Relaxed point defects in AgAlSSe (P1)

Each is one defect in a periodic cell, named by the atoms that it adds and removes. Nearby atoms may have rearranged, and its site needn't be the most stable one. Unless it was free, the lattice is the bulk crystal's, which may come from another functional.

Be in place of one Al atom (Ag16Al15BeS16Se16, charge -1), relaxed in r2SCAN+rVV10:
64
Lattice="-6.6725 8.1121 6.5846 -6.6704 8.1264 -6.6002 -6.7575 -8.184 -6.5824" pbc="T T T"
S -13.089 0.768 -10.911
Al -10.563 -3.074 -9.897
Ag -10.892 1.225 -9.717
Ag -13.752 2.96 -9.732
Se -10.428 4.919 -7.678
Se -10.501 -3.216 -7.51
Se -17.167 4.904 -7.512
S -7.444 -5.347 -7.226
S -10.781 1.103 -7.211
S -14.121 2.757 -7.229
S -7.408 2.778 -7.244
Al -9.608 2.973 -6.663
Ag -12.876 4.98 -6.706
Ag -9.38 -0.994 -6.561
Al -12.953 0.935 -6.579
Ag -16.06 7.141 -6.58
Ag -9.363 7.067 -6.626
S -13.078 0.721 -4.325
S -6.34 0.807 -4.306
Se -9.599 3.113 -4.269
S -13.015 8.907 -4.322
Se -5.982 -2.955 -3.972
Se -12.809 5.13 -4.037
Se -6.085 5.158 -4.021
Se -9.451 7.088 -3.986
Se -9.458 -1.062 -3.93
Se -16.177 7.076 -3.94
Al -10.548 -3.081 -3.303
Be -3.836 -3.042 -3.329
Al -7.151 -1.035 -3.277
Al -10.529 5.07 -3.329
Al -13.887 7.117 -3.276
Al -7.176 7.15 -3.289
Ag -13.924 10.99 -3.176
Ag -4.07 1.028 -3.13
Ag -10.892 1.143 -3.112
Ag -13.833 2.845 -3.142
Ag -7.173 2.892 -3.122
Ag -10.813 9.283 -3.114
S -7.055 -0.868 -1
Se -10.458 4.936 -0.956
S -13.715 7.244 -1.013
S -7.014 7.284 -1.029
S -10.781 1.122 -0.61
S -4.056 1.137 -0.608
S -7.42 2.781 -0.625
S -10.727 9.248 -0.615
Ag -12.979 13.128 -0.096
Al -12.952 0.936 0.019
Al -6.231 0.965 0.018
Al -9.598 2.951 0.045
Al -2.865 2.959 -0.007
Ag -12.98 4.994 0.02
Ag -6.294 5.014 -0.047
Al -12.903 9.084 0.022
Al -9.538 11.076 -0.014
Ag -9.322 7.124 0.064
Se -2.828 3.137 2.374
Se -9.659 3.222 2.384
Se -9.553 11.242 2.368
Se -6.07 5.132 2.596
Se -9.472 6.948 2.656
Al -7.218 7.111 3.3
S -7.007 7.292 5.566

Be in place of one Al atom (Ag16Al15BeS16Se16, charge +1), loosely relaxed in r2SCAN+rVV10:
64
Lattice="-6.6725 8.1121 6.5846 -6.6704 8.1264 -6.6002 -6.7575 -8.184 -6.5824" pbc="T T T"
S -13.029 0.761 -10.911
Al -10.529 -3.071 -9.906
Ag -13.806 2.849 -9.686
Ag -10.947 0.75 -9.538
Se -10.42 -3.18 -7.519
Se -17.144 4.912 -7.503
Se -10.514 4.945 -7.547
S -7.425 -5.365 -7.223
S -14.112 2.734 -7.21
S -7.432 2.807 -7.212
S -10.794 1.105 -7.131
Ag -13.015 4.977 -6.658
Ag -9.355 7.132 -6.676
Ag -16.041 7.167 -6.682
Al -12.984 0.898 -6.567
Al -9.622 2.975 -6.615
Ag -9.347 -0.98 -6.498
S -13.251 0.634 -4.319
S -6.308 0.737 -4.324
S -13.048 8.944 -4.321
Se -9.636 3.075 -4.228
Se -6.141 -3.011 -3.957
Se -12.816 5.14 -4.039
Se -6.061 5.142 -4.016
Se -16.119 7.045 -4.044
Se -9.437 7.108 -4.04
Se -9.496 -0.998 -3.88
Al -10.529 5.1 -3.398
Al -10.408 -3.111 -3.286
Al -13.866 7.129 -3.268
Al -7.169 7.138 -3.316
Al -7.205 -1.024 -3.238
Ag -7.181 2.862 -3.191
Be -4.197 -3.111 -3.066
Ag -11.072 1.166 -3.067
Ag -13.703 2.827 -3.107
Ag -10.833 9.255 -3.114
Ag -13.756 11.002 -3.088
Ag -4.416 1.597 -3.016
S -7.017 -0.85 -0.987
Se -10.545 5.002 -1.017
S -13.726 7.262 -1.013
S -7.02 7.258 -1.048
S -7.393 2.831 -0.661
S -4.058 1.155 -0.624
S -10.753 9.304 -0.608
S -10.737 1.198 -0.526
Ag -9.419 7.238 -0.163
Al -9.563 3.088 -0.099
Ag -6.201 5.024 -0.124
Ag -12.941 13.133 -0.08
Al -12.933 0.935 0.013
Al -6.236 0.994 0.021
Al -2.842 2.971 -0.009
Ag -13.047 5 0.011
Al -12.927 9.097 0.014
Al -9.52 11.096 -0.001
Se -9.383 3.785 2.329
Se -2.799 3.078 2.367
Se -9.305 6.268 2.37
Se -9.431 11.269 2.376
Se -5.893 5.041 2.53
Al -7.052 6.92 3.31
S -7.002 7.267 5.543
